Relaxed structures: Si0.28125Ge0.71875/Si0.65625Ge0.3125Sn0.03125 on Ge(001)

Each layer is strained to the substrate's lattice, and an alloy is one quasirandom cell.

A superlattice of the two layers (Ge50Si45Sn), relaxed in r2SCAN:
96
Lattice="7.9903 0 0 0 7.9903 0 0 0 32.9061" pbc="T T T"
Ge 0.003 4.002 0.632
Si 3.994 3.999 0.676
Si 0.004 7.989 0.706
Ge 3.992 7.989 0.74
Ge 2.014 3.975 2.049
Ge 5.978 4.005 2.039
Si 6.027 7.985 2.047
Si 1.964 0.02 2.068
Si 1.991 1.974 3.412
Ge 6 1.968 3.419
Ge 1.967 6.017 3.434
Ge 6.024 6.026 3.445
Ge 0.032 1.99 4.814
Ge 3.963 1.98 4.803
Si 0.006 6 4.827
Ge 3.989 6.008 4.822
Ge 0.005 4.025 6.193
Ge 3.99 3.996 6.212
Ge 0.032 7.96 6.229
Ge 3.962 7.988 6.25
Ge 1.989 4.01 7.625
Ge 6.001 4.006 7.618
Si 1.997 7.976 7.628
Ge 5.993 7.98 7.623
Ge 1.992 1.968 8.988
Ge 5.998 1.996 9.012
Ge 1.997 6.024 9.044
Ge 5.993 5.995 9.067
Ge 0.005 1.962 10.418
Ge 3.989 2.015 10.413
Si 0.009 6.026 10.423
Si 3.985 5.979 10.419
Ge 0.013 4.02 11.762
Si 3.983 4.024 11.756
Si 0.004 7.965 11.798
Ge 3.991 7.961 11.801
Si 1.97 0.011 13.147
Ge 5.963 4.011 13.13
Si 6.02 7.977 13.123
Ge 2.029 3.981 13.168
Si 2.002 1.958 14.5
Ge 5.986 1.963 14.492
Ge 1.976 6.032 14.544
Ge 6.014 6.03 14.537
Ge 3.968 1.943 15.906
Ge 0.025 1.983 15.875
Ge 3.996 6.04 15.942
Si 7.989 6.005 15.912
Si 3.994 -0.001 17.342
Ge 0.004 4.015 17.256
Ge 3.99 3.989 17.281
Ge 0.001 7.968 17.31
Si 5.97 -0.001 18.67
Ge 1.99 4 18.694
Ge 5.999 3.994 18.685
Si 2.019 7.984 18.666
Si 1.983 1.959 20
Si 6.005 1.965 20.009
Si 1.983 6.031 20.021
Si 6.005 6.024 20.019
Si 0.003 1.955 21.301
Si 0.001 6.033 21.336
Ge 3.989 1.985 21.378
Ge 3.992 6.004 21.388
Ge 0.026 3.971 22.638
Si 0 0.023 22.672
Si 3.97 3.992 22.738
Si 3.995 0.002 22.767
Si 1.966 0.015 24.03
Si 6.025 0.017 24.032
Si 1.991 3.978 24.054
Ge 5.997 3.977 24.06
Si 1.885 6.001 25.313
Si 6.106 6.03 25.338
Si 1.972 1.984 25.394
Si 6.019 1.959 25.418
Si 0.004 1.984 26.734
Si 0.006 6.008 26.726
Ge 3.991 1.956 26.774
Sn 3.99 6.033 26.771
Ge 0.007 0.004 28.133
Ge 0 3.994 28.074
Ge 3.996 3.907 28.232
Si 3.99 0.094 28.279
Si 5.998 0.019 29.541
Si 1.993 0.022 29.55
Ge 1.954 3.978 29.569
Ge 6.037 3.98 29.571
Si 1.946 1.964 30.912
Si 6.045 1.961 30.906
Si 1.968 6.03 30.872
Si 6.023 6.032 30.878
Ge 3.998 2.008 32.221
Si 0.005 6.044 32.22
Ge 3.99 5.985 32.214
Si 7.989 1.952 32.256
